Relaxed structures from a DFT study of AlH3I adsorbed on Al/Sc-terminated Al3Sc(111)

They can include metastable forms and reference structures, such as a clean host or a free molecule. Learned potentials proposed many of the starting structures, and made any amorphous part.

A slab (Al49H3ISc16), relaxed in rev-vdW-DF2 with the first 32 atoms held:
69
Lattice="11.5808 0 0 -5.7904 10.0292 0 0 0 25" pbc="T T F"
Sc 0 0 6
Al 2.895 0 6
Sc 5.79 0 6
Al 8.686 0 6
Al -1.448 2.507 6
Al 1.448 2.507 6
Al 4.343 2.507 6
Al 7.238 2.507 6
Sc -2.895 5.015 6
Al 0 5.015 6
Sc 2.895 5.015 6
Al 5.79 5.015 6
Al -4.343 7.522 6
Al -1.448 7.522 6
Al 1.448 7.522 6
Al 4.343 7.522 6
Al 1.448 0.836 8.364
Al 4.343 0.836 8.364
Al 7.238 0.836 8.364
Al 10.133 0.836 8.364
Sc 0 3.343 8.364
Al 2.895 3.343 8.364
Sc 5.79 3.343 8.364
Al 8.686 3.343 8.364
Al -1.448 5.85 8.364
Al 1.448 5.85 8.364
Al 4.343 5.85 8.364
Al 7.238 5.85 8.364
Sc -2.895 8.358 8.364
Al 0 8.358 8.364
Sc 2.895 8.358 8.364
Al 5.79 8.358 8.364
Sc 2.897 1.681 10.723
Sc 8.686 1.67 10.725
Al -2.892 6.703 10.733
Sc -0.014 6.685 10.716
Al 2.873 6.693 10.733
Sc 5.781 6.68 10.721
Al 1.452 9.178 10.75
Al 0.005 1.686 10.776
Al 5.793 1.714 10.765
Al -1.421 4.159 10.765
Al 1.41 4.158 10.779
Al 4.36 4.171 10.765
Al 7.213 4.165 10.765
Al -4.332 9.178 10.791
Al -1.494 9.182 10.78
Al 4.313 9.172 10.809
Sc 5.794 0.021 13.049
Sc -2.885 5.034 13.052
Sc 2.9 5.039 13.07
Al 2.932 0.005 13.242
Al 8.655 0.014 13.194
Al -1.419 2.567 13.223
Al 5.811 5.004 13.193
Al -4.222 7.537 13.177
Al 1.445 7.562 13.187
Sc 5.793 10.022 13.154
Al 1.445 2.545 13.271
Al 4.368 2.549 13.274
Al 7.232 2.532 13.253
Al 0.002 4.998 13.251
Al -1.436 7.55 13.272
Al 4.257 7.534 13.275
H 5.886 8.211 13.975
H 0.036 0.085 15.184
Al 4.205 9.917 15.557
I 3.985 7.371 16.353
H 9.403 0.827 16.694

A slab (Al49H3ISc16), relaxed in rev-vdW-DF2 with the first 32 atoms held:
69
Lattice="11.5808 0 0 -5.7904 10.0292 0 0 0 25" pbc="T T F"
Sc 0 0 6
Al 2.895 0 6
Sc 5.79 0 6
Al 8.686 0 6
Al -1.448 2.507 6
Al 1.448 2.507 6
Al 4.343 2.507 6
Al 7.238 2.507 6
Sc -2.895 5.015 6
Al 0 5.015 6
Sc 2.895 5.015 6
Al 5.79 5.015 6
Al -4.343 7.522 6
Al -1.448 7.522 6
Al 1.448 7.522 6
Al 4.343 7.522 6
Al 1.448 0.836 8.364
Al 4.343 0.836 8.364
Al 7.238 0.836 8.364
Al 10.133 0.836 8.364
Sc 0 3.343 8.364
Al 2.895 3.343 8.364
Sc 5.79 3.343 8.364
Al 8.686 3.343 8.364
Al -1.448 5.85 8.364
Al 1.448 5.85 8.364
Al 4.343 5.85 8.364
Al 7.238 5.85 8.364
Sc -2.895 8.358 8.364
Al 0 8.358 8.364
Sc 2.895 8.358 8.364
Al 5.79 8.358 8.364
Sc 2.895 1.653 10.708
Sc 8.677 1.696 10.725
Al -1.456 4.17 10.715
Al -4.318 9.172 10.749
Al 1.472 9.206 10.746
Al 4.312 9.21 10.734
Al -0.001 1.7 10.752
Al 5.778 1.711 10.763
Al 1.412 4.152 10.795
Al 4.32 4.174 10.777
Al 7.186 4.168 10.761
Al -2.894 6.715 10.763
Sc 0.013 6.683 10.757
Al 2.885 6.699 10.767
Sc 5.775 6.694 10.781
Al -1.475 9.165 10.775
Sc 8.683 4.996 13.043
Sc 5.798 10.012 13.034
Sc 5.791 0.004 13.053
Al 1.485 7.603 13.146
Al 8.687 0.018 13.185
Al 1.423 2.409 13.18
Al -1.418 2.509 13.244
Al 4.384 2.487 13.177
Al -0.085 4.939 13.17
Al 5.824 4.927 13.189
Sc 2.832 5.002 13.195
Al -4.262 7.539 13.222
Al 4.397 7.527 13.216
Al 7.214 2.507 13.274
Al -1.445 7.507 13.255
Al -2.887 9.988 13.267
H 1.148 5.213 14.289
H 4.534 7.691 15.004
Al 2.956 7.104 15.421
I 3.492 4.632 16.181
H 2.368 7.983 16.602

A slab (Al49H3ISc16), relaxed in rev-vdW-DF2 with the first 32 atoms held:
69
Lattice="11.5808 0 0 -5.7904 10.0292 0 0 0 25" pbc="T T F"
Sc 0 0 6
Al 2.895 0 6
Sc 5.79 0 6
Al 8.686 0 6
Al -1.448 2.507 6
Al 1.448 2.507 6
Al 4.343 2.507 6
Al 7.238 2.507 6
Sc -2.895 5.015 6
Al 0 5.015 6
Sc 2.895 5.015 6
Al 5.79 5.015 6
Al -4.343 7.522 6
Al -1.448 7.522 6
Al 1.448 7.522 6
Al 4.343 7.522 6
Al 1.448 0.836 8.364
Al 4.343 0.836 8.364
Al 7.238 0.836 8.364
Al 10.133 0.836 8.364
Sc 0 3.343 8.364
Al 2.895 3.343 8.364
Sc 5.79 3.343 8.364
Al 8.686 3.343 8.364
Al -1.448 5.85 8.364
Al 1.448 5.85 8.364
Al 4.343 5.85 8.364
Al 7.238 5.85 8.364
Sc -2.895 8.358 8.364
Al 0 8.358 8.364
Sc 2.895 8.358 8.364
Al 5.79 8.358 8.364
Sc 2.894 1.67 10.722
Sc 8.675 1.664 10.727
Sc 5.793 6.684 10.718
Al -1.47 9.2 10.744
Al 1.455 9.196 10.726
Al -0.003 1.703 10.779
Al 5.786 1.718 10.767
Al -1.444 4.161 10.752
Al 1.432 4.17 10.758
Al 4.351 4.175 10.772
Al 7.208 4.156 10.767
Al -2.907 6.702 10.753
Sc -0.026 6.701 10.768
Al 2.882 6.715 10.782
Al -4.311 9.174 10.762
Al 4.304 9.168 10.778
Sc 5.812 0 13.032
Sc -5.774 10.01 13.046
Al -0.009 4.877 13.132
Sc 2.875 5.017 13.1
Sc 8.698 4.985 13.079
Al 5.774 4.968 13.238
Al -4.299 7.53 13.194
Al 1.518 7.581 13.166
Al -2.872 10.002 13.232
Al 1.444 2.474 13.255
Al 4.369 2.516 13.26
Al 7.217 2.505 13.27
Al 10.141 2.451 13.268
Al 4.371 7.524 13.266
Al 2.912 9.993 13.275
Al -1.445 7.578 13.364
H 1.346 5.942 14.06
H -2.969 5.213 15.13
H -1.191 7.319 15.172
Al -1.369 5.609 15.338
I -0.208 4.886 17.433

A slab (Al49H3ISc16), relaxed in rev-vdW-DF2 with the first 32 atoms held:
69
Lattice="11.5808 0 0 -5.7904 10.0292 0 0 0 25" pbc="T T F"
Sc 0 0 6
Al 2.895 0 6
Sc 5.79 0 6
Al 8.686 0 6
Al -1.448 2.507 6
Al 1.448 2.507 6
Al 4.343 2.507 6
Al 7.238 2.507 6
Sc -2.895 5.015 6
Al 0 5.015 6
Sc 2.895 5.015 6
Al 5.79 5.015 6
Al -4.343 7.522 6
Al -1.448 7.522 6
Al 1.448 7.522 6
Al 4.343 7.522 6
Al 1.448 0.836 8.364
Al 4.343 0.836 8.364
Al 7.238 0.836 8.364
Al 10.133 0.836 8.364
Sc 0 3.343 8.364
Al 2.895 3.343 8.364
Sc 5.79 3.343 8.364
Al 8.686 3.343 8.364
Al -1.448 5.85 8.364
Al 1.448 5.85 8.364
Al 4.343 5.85 8.364
Al 7.238 5.85 8.364
Sc -2.895 8.358 8.364
Al 0 8.358 8.364
Sc 2.895 8.358 8.364
Al 5.79 8.358 8.364
Al -0.013 1.684 10.743
Sc 2.898 1.665 10.706
Al 5.795 1.696 10.727
Sc 8.681 1.673 10.73
Sc 5.789 6.692 10.715
Al 1.466 9.201 10.735
Al -1.439 4.17 10.752
Al 1.419 4.159 10.802
Al 4.359 4.159 10.782
Al 7.197 4.168 10.78
Al -2.893 6.727 10.77
Sc 0.015 6.709 10.774
Al 2.906 6.676 10.76
Al -4.316 9.18 10.767
Al -1.473 9.185 10.753
Al 4.304 9.171 10.774
Sc 5.779 0.022 13.027
Sc 2.891 4.968 13.146
Sc 8.68 5.019 13.065
Sc 5.783 10.028 13.05
Al 1.381 2.457 13.198
Al 4.423 2.508 13.193
Al -0.041 4.946 13.167
Al 5.816 5.002 13.238
Al 4.331 7.537 13.214
Al -1.505 7.555 13.202
Al -2.905 10.027 13.218
Al 2.882 10.012 13.233
Al -1.444 2.518 13.255
Al 7.23 2.525 13.271
Al -4.332 7.549 13.272
Al 1.476 7.6 13.322
H 2.92 3.171 14.074
H 1.158 7.406 15.103
H 2.9 5.314 15.168
Al 1.285 5.702 15.348
I 0.243 5.085 17.538

A slab (Al49H3ISc16), relaxed in rev-vdW-DF2 with the first 32 atoms held:
69
Lattice="11.5808 0 0 -5.7904 10.0292 0 0 0 25" pbc="T T F"
Sc 0 0 6
Al 2.895 0 6
Sc 5.79 0 6
Al 8.686 0 6
Al -1.448 2.507 6
Al 1.448 2.507 6
Al 4.343 2.507 6
Al 7.238 2.507 6
Sc -2.895 5.015 6
Al 0 5.015 6
Sc 2.895 5.015 6
Al 5.79 5.015 6
Al -4.343 7.522 6
Al -1.448 7.522 6
Al 1.448 7.522 6
Al 4.343 7.522 6
Al 1.448 0.836 8.364
Al 4.343 0.836 8.364
Al 7.238 0.836 8.364
Al 10.133 0.836 8.364
Sc 0 3.343 8.364
Al 2.895 3.343 8.364
Sc 5.79 3.343 8.364
Al 8.686 3.343 8.364
Al -1.448 5.85 8.364
Al 1.448 5.85 8.364
Al 4.343 5.85 8.364
Al 7.238 5.85 8.364
Sc -2.895 8.358 8.364
Al 0 8.358 8.364
Sc 2.895 8.358 8.364
Al 5.79 8.358 8.364
Sc 2.88 1.662 10.712
Sc 8.678 1.687 10.721
Al -1.411 4.159 10.746
Al 7.238 4.17 10.722
Al -2.889 6.695 10.735
Sc -0.011 6.687 10.719
Al -4.336 9.187 10.742
Al -0.014 1.708 10.751
Al 5.786 1.702 10.76
Al 1.433 4.172 10.781
Al 4.36 4.168 10.795
Al 2.876 6.694 10.757
Sc 5.794 6.69 10.832
Al -1.491 9.168 10.764
Al 1.469 9.182 10.764
Al 4.308 9.19 10.762
Sc -2.874 4.996 13.022
Sc -0.013 10.019 13.044
Sc 11.563 0.026 13.057
Al 4.247 7.668 13.134
Al -1.426 2.536 13.241
Al 1.415 2.537 13.197
Al 4.353 2.45 13.161
Al 5.879 4.914 13.172
Al -0.013 4.986 13.239
Sc 2.902 5.02 13.158
Al -1.465 7.513 13.228
Al 1.436 7.556 13.206
Al -2.902 9.977 13.169
Al 8.638 0.041 13.259
Al 7.21 2.517 13.251
Al -4.271 7.505 13.392
H 0.313 0.039 15.027
H 6.982 7.491 15.147
Al 5.587 8.518 15.411
I 4.344 5.298 15.623
H 5.099 8.385 16.913

A slab (Al49H3ISc16), relaxed in rev-vdW-DF2 with the first 32 atoms held:
69
Lattice="11.5808 0 0 -5.7904 10.0292 0 0 0 25" pbc="T T F"
Sc 0 0 6
Al 2.895 0 6
Sc 5.79 0 6
Al 8.686 0 6
Al -1.448 2.507 6
Al 1.448 2.507 6
Al 4.343 2.507 6
Al 7.238 2.507 6
Sc -2.895 5.015 6
Al 0 5.015 6
Sc 2.895 5.015 6
Al 5.79 5.015 6
Al -4.343 7.522 6
Al -1.448 7.522 6
Al 1.448 7.522 6
Al 4.343 7.522 6
Al 1.448 0.836 8.364
Al 4.343 0.836 8.364
Al 7.238 0.836 8.364
Al 10.133 0.836 8.364
Sc 0 3.343 8.364
Al 2.895 3.343 8.364
Sc 5.79 3.343 8.364
Al 8.686 3.343 8.364
Al -1.448 5.85 8.364
Al 1.448 5.85 8.364
Al 4.343 5.85 8.364
Al 7.238 5.85 8.364
Sc -2.895 8.358 8.364
Al 0 8.358 8.364
Sc 2.895 8.358 8.364
Al 5.79 8.358 8.364
Al -0.028 1.675 10.749
Sc 8.673 1.667 10.718
Al 1.43 4.185 10.749
Sc -0.006 6.698 10.721
Sc 5.782 6.685 10.705
Al -1.442 9.19 10.729
Sc 2.875 1.663 10.758
Al 5.791 1.702 10.761
Al -1.422 4.17 10.77
Al 4.356 4.166 10.771
Al 7.2 4.173 10.761
Al -2.897 6.734 10.772
Al 2.887 6.716 10.777
Al -4.343 9.184 10.778
Al 1.471 9.179 10.76
Al 4.328 9.184 10.788
Sc -2.899 5.031 13.048
Sc 5.808 0.023 13.094
Al 1.352 2.626 13.106
Sc 2.894 5.01 13.085
Al -2.836 9.974 13.136
Sc 0.016 0.025 13.166
Al 4.332 2.517 13.162
Al 7.327 2.534 13.232
Al -1.459 2.563 13.188
Al 5.797 4.992 13.222
Al -4.33 7.506 13.187
Al 4.33 7.529 13.249
Al 2.91 9.985 13.203
Al -0.027 5.043 13.273
Al -1.472 7.541 13.255
Al 1.48 7.538 13.25
H 2.839 3.248 14.07
H -0.023 9.988 15.125
Al 5.805 1.628 15.27
I 1.404 0.73 15.594
H 5.742 2.3 16.706

A slab (Al49H3ISc16), relaxed in rev-vdW-DF2 with the first 32 atoms held:
69
Lattice="11.5808 0 0 -5.7904 10.0292 0 0 0 25" pbc="T T F"
Sc 0 0 6
Al 2.895 0 6
Sc 5.79 0 6
Al 8.686 0 6
Al -1.448 2.507 6
Al 1.448 2.507 6
Al 4.343 2.507 6
Al 7.238 2.507 6
Sc -2.895 5.015 6
Al 0 5.015 6
Sc 2.895 5.015 6
Al 5.79 5.015 6
Al -4.343 7.522 6
Al -1.448 7.522 6
Al 1.448 7.522 6
Al 4.343 7.522 6
Al 1.448 0.836 8.364
Al 4.343 0.836 8.364
Al 7.238 0.836 8.364
Al 10.133 0.836 8.364
Sc 0 3.343 8.364
Al 2.895 3.343 8.364
Sc 5.79 3.343 8.364
Al 8.686 3.343 8.364
Al -1.448 5.85 8.364
Al 1.448 5.85 8.364
Al 4.343 5.85 8.364
Al 7.238 5.85 8.364
Sc -2.895 8.358 8.364
Al 0 8.358 8.364
Sc 2.895 8.358 8.364
Al 5.79 8.358 8.364
Sc 2.893 1.674 10.684
Sc 8.684 1.687 10.711
Al -1.476 4.171 10.725
Al 1.456 4.163 10.748
Al -2.918 6.671 10.724
Al 2.924 6.671 10.735
Sc 5.804 6.682 10.707
Al 1.447 9.23 10.737
Al -0.01 1.712 10.767
Al 5.779 1.687 10.815
Al 4.348 4.171 10.815
Al 7.205 4.164 10.797
Sc 0.002 6.688 10.793
Al -4.315 9.172 10.768
Al -1.467 9.213 10.758
Al 4.297 9.17 10.77
Al -0.036 4.76 13.048
Al 1.762 7.707 12.976
Sc 5.766 10.016 13.035
Sc -2.864 5.036 13.124
Al -1.687 7.633 13.054
Al 2.805 0.046 13.207
Al 1.449 2.408 13.216
Sc 2.785 5.04 13.188
Sc -0.036 9.938 13.178
Al 8.697 0.079 13.28
Al 4.33 2.514 13.265
Al 7.193 2.517 13.263
Al 10.117 2.473 13.287
Al 5.765 4.981 13.265
Al 4.426 7.498 13.267
Al 7.2 7.536 13.276
H -1.137 5.975 14.26
H 1.069 5.07 14.43
H -0.825 8.388 14.414
Al 0.396 6.86 14.921
I 0.253 6.818 17.424
